Relaxed structures: P42/nmc ZrO2(100) on P42/mnm NiF2(100)

3 cells of ZrO2(100) on 4 of NiF2(100), with [011] along [001]; the film is strained by +4.2% and −3.4% in the plane and −0.7% along its normal. The learned potential PET-MAD placed the film on the substrate, for up to three pairs of terminations. DFT then relaxed up to 6 Å on each side of the interface, with the rest of the substrate held and the rest of the film rigid, and the same atoms of each slab alone.

The interface (64 F, 32 Ni, 66 O and 33 Zr atoms), relaxed in r2SCAN+rVV10:
195
Lattice="6.1155 0 0 0 9.2369 0 0 0 51.2" pbc="T T F"
F 3.057 1.661 6.641
F 6.115 1.661 6.641
F 3.057 6.279 6.641
F 6.115 6.279 6.641
Ni 1.528 2.248 7.617
Ni 4.586 2.248 7.617
Ni 1.528 6.866 7.617
Ni 4.586 6.866 7.617
F 3.057 3.317 8.468
F 6.115 3.317 8.468
F 3.057 7.935 8.468
F 6.115 7.935 8.468
F 1.528 0.944 9.059
F 4.585 0.944 9.059
F 1.528 5.562 9.059
F 4.585 5.562 9.059
Ni 3.056 0.002 9.939
Ni 6.114 0.002 9.939
Ni 3.056 4.62 9.939
Ni 6.114 4.62 9.939
F 1.528 3.695 10.825
F 4.586 3.695 10.825
F 1.528 8.313 10.825
F 4.586 8.313 10.825
F 0 1.394 11.334
F 3.058 1.394 11.334
F 0 6.013 11.334
F 3.058 6.013 11.334
Ni 1.529 2.309 12.227
Ni 4.587 2.309 12.227
Ni 1.529 6.928 12.227
Ni 4.587 6.928 12.227
F 0 3.22 13.138
F 3.058 3.22 13.138
F 0 7.839 13.138
F 3.058 7.839 13.138
F 1.529 0.911 13.625
F 4.587 0.911 13.625
F 1.529 5.529 13.625
F 4.587 5.529 13.625
Ni 0 0 14.536
Ni 3.058 0 14.536
Ni 0 4.618 14.536
Ni 3.058 4.618 14.536
F 1.529 3.707 15.447
F 4.587 3.707 15.447
F 1.529 8.326 15.447
F 4.587 8.326 15.447
F 0 1.398 15.934
F 3.058 1.398 15.934
F 0 6.017 15.934
F 3.058 6.017 15.934
Ni 1.529 2.309 16.845
Ni 4.587 2.309 16.845
Ni 1.529 6.928 16.845
Ni 4.587 6.928 16.845
F 0 3.22 17.756
F 3.058 3.22 17.756
F 0 7.839 17.756
F 3.058 7.839 17.756
F 1.529 0.911 18.243
F 4.587 0.911 18.243
F 1.529 5.529 18.243
F 4.587 5.529 18.243
Ni 0 0 19.154
Ni 3.058 0 19.154
Ni 0 4.618 19.154
Ni 3.058 4.618 19.154
F 4.587 8.332 20.046
F 1.524 3.697 20.059
F 4.589 3.694 20.066
F 1.535 8.337 20.06
F 0.002 6.044 20.54
F 0.008 1.373 20.603
F 3.066 1.389 20.584
F 3.045 6.03 20.551
Ni 1.532 2.321 21.48
Ni 4.596 2.31 21.498
Ni 1.547 6.97 21.474
Ni 4.567 6.959 21.457
F 3.052 3.256 22.348
F 6.106 7.886 22.314
F 6.114 3.229 22.42
F 3.095 7.938 22.397
F 1.443 5.516 22.799
F 4.509 5.551 22.824
F 1.612 1.008 22.979
F 4.689 1.022 23.011
Ni 2.942 4.702 23.662
Ni 0.161 9.187 23.718
Ni 6.027 4.61 23.832
Ni 3.109 0.145 24.012
F 1.628 8.16 24.554
F 4.277 3.867 24.738
F 1.671 3.619 24.8
F 4.794 8.624 24.836
O 6.105 5.869 25.156
O 3.164 1.269 25.737
Zr 3.045 3.265 26.502
Zr 0.592 6.817 26.614
O 2.528 5.455 26.663
O 0.673 9.043 26.703
Zr 4.78 0.434 26.804
O 5 2.619 26.792
O 4.76 7.513 27.106
O 1.68 2.599 27.986
O 5.889 5.521 28.224
Zr 3.669 6.223 28.207
O 3.572 0.097 28.343
Zr 1.584 0.346 28.444
O 3.743 4.082 28.412
O 1.78 7.34 28.438
Zr 5.811 3.395 28.506
O 5.775 1.149 28.66
Zr 0.736 6.51 30.124
O 4.883 7.413 30.082
Zr 4.713 0.259 30.215
O 4.886 2.835 30.242
Zr 2.754 3.406 30.223
O 0.861 4.292 30.189
O 2.882 5.806 30.183
O 0.839 8.84 30.235
O 2.804 1.321 30.3
Zr 1.655 0.44 31.974
O 5.557 0.955 31.974
O 1.465 2.511 31.976
Zr 5.732 3.519 31.974
O 3.518 4.034 31.974
O 5.542 5.59 31.976
Zr 3.693 6.598 31.974
O 1.48 7.113 31.974
O 3.503 8.669 31.976
Zr 4.767 0.287 33.761
O 2.917 1.294 33.762
O 4.945 2.845 33.761
Zr 2.729 3.366 33.761
O 0.879 4.372 33.762
O 2.906 5.924 33.761
Zr 0.69 6.445 33.761
O 4.956 7.452 33.762
O 0.868 9.003 33.761
Zr 1.655 0.44 35.545
O 5.557 0.955 35.546
O 1.465 2.511 35.547
Zr 5.732 3.519 35.545
O 3.518 4.034 35.546
O 5.542 5.59 35.547
Zr 3.693 6.598 35.545
O 1.48 7.113 35.546
O 3.503 8.669 35.547
Zr 4.767 0.287 37.332
O 2.917 1.294 37.334
O 4.945 2.845 37.332
Zr 2.729 3.366 37.332
O 0.879 4.372 37.334
O 2.906 5.924 37.332
Zr 0.69 6.445 37.332
O 4.956 7.452 37.334
O 0.868 9.003 37.332
Zr 1.655 0.44 39.117
O 5.557 0.955 39.118
O 1.465 2.511 39.119
Zr 5.732 3.519 39.117
O 3.518 4.034 39.118
O 5.542 5.59 39.119
Zr 3.693 6.598 39.117
O 1.48 7.113 39.118
O 3.503 8.669 39.119
Zr 4.772 0.193 40.822
O 2.968 1.262 40.825
Zr 2.733 3.272 40.822
O 0.93 4.341 40.825
Zr 0.695 6.351 40.822
O 5.007 7.42 40.825
O 4.921 2.946 40.937
O 2.882 6.025 40.937
O 0.844 9.104 40.937
O 5.421 1.009 42.671
O 1.426 2.401 42.701
O 3.382 4.088 42.671
O 5.503 5.48 42.701
O 1.344 7.167 42.671
O 3.465 8.559 42.701
Zr 1.523 0.261 42.896
Zr 5.6 3.34 42.896
Zr 3.562 6.419 42.896
Zr 4.619 0.1 44.241
Zr 2.581 3.179 44.241
Zr 0.542 6.258 44.241
O 2.774 1.105 44.489
O 4.602 2.788 44.542
O 0.735 4.184 44.489
O 2.564 5.867 44.542
O 4.812 7.263 44.489
O 0.525 8.946 44.542

The strained slab of P42/nmc ZrO2(100) alone (66 O and 33 Zr atoms), relaxed in r2SCAN+rVV10:
99
Lattice="6.1155 0 0 0 9.2369 0 0 0 32" pbc="T T F"
O 4.59 2.711 7.037
O 2.549 5.797 7.034
O 0.511 8.878 7.034
O 2.715 1.124 7.062
O 0.68 4.202 7.063
O 4.756 7.283 7.063
Zr 4.595 0.159 7.315
Zr 2.556 3.232 7.314
Zr 0.517 6.313 7.313
Zr 1.512 0.277 8.648
Zr 5.59 3.356 8.649
Zr 3.55 6.436 8.646
O 5.46 1.018 8.879
O 1.435 2.444 8.855
O 3.421 4.097 8.874
O 5.511 5.522 8.854
O 1.381 7.177 8.875
O 3.473 8.603 8.854
O 4.925 2.937 10.613
O 2.886 6.015 10.613
O 0.848 9.092 10.614
Zr 4.767 0.219 10.727
O 2.962 1.284 10.731
Zr 2.729 3.299 10.726
O 0.923 4.363 10.73
Zr 0.691 6.379 10.726
O 4.999 7.441 10.73
Zr 1.657 0.454 12.431
O 5.558 0.969 12.431
O 1.467 2.526 12.433
Zr 5.734 3.533 12.431
O 3.52 4.048 12.431
O 5.544 5.605 12.433
Zr 3.695 6.612 12.431
O 1.481 7.127 12.431
O 3.505 8.684 12.433
Zr 4.769 0.301 14.218
O 2.919 1.308 14.219
O 4.946 2.859 14.218
Zr 2.73 3.38 14.218
O 0.88 4.387 14.219
O 2.908 5.938 14.218
Zr 0.692 6.459 14.218
O 4.957 7.466 14.219
O 0.869 9.017 14.218
Zr 1.657 0.454 16.003
O 5.558 0.969 16.003
O 1.467 2.526 16.005
Zr 5.734 3.533 16.003
O 3.52 4.048 16.003
O 5.544 5.605 16.005
Zr 3.695 6.612 16.003
O 1.481 7.127 16.003
O 3.505 8.684 16.005
Zr 4.769 0.301 17.79
O 2.919 1.308 17.791
O 4.946 2.859 17.79
Zr 2.73 3.38 17.79
O 0.88 4.387 17.791
O 2.908 5.938 17.79
Zr 0.692 6.459 17.79
O 4.957 7.466 17.791
O 0.869 9.017 17.79
Zr 1.657 0.454 19.575
O 5.558 0.969 19.575
O 1.467 2.526 19.576
Zr 5.734 3.533 19.575
O 3.52 4.048 19.575
O 5.544 5.605 19.576
Zr 3.695 6.612 19.575
O 1.481 7.127 19.575
O 3.505 8.684 19.576
Zr 4.773 0.207 21.279
O 2.97 1.276 21.282
Zr 2.735 3.286 21.279
O 0.932 4.355 21.282
Zr 0.696 6.365 21.279
O 5.009 7.434 21.282
O 4.923 2.961 21.394
O 2.884 6.04 21.394
O 0.846 9.118 21.394
O 5.423 1.023 23.128
O 3.384 4.102 23.128
O 1.345 7.181 23.128
O 1.428 2.415 23.158
O 5.505 5.494 23.158
O 3.467 8.573 23.158
Zr 1.525 0.275 23.353
Zr 5.602 3.354 23.353
Zr 3.563 6.433 23.353
Zr 4.621 0.114 24.698
Zr 2.583 3.193 24.698
Zr 0.544 6.272 24.698
O 2.775 1.119 24.947
O 0.737 4.198 24.947
O 4.814 7.277 24.947
O 4.604 2.802 25
O 2.565 5.881 25
O 0.527 8.96 25
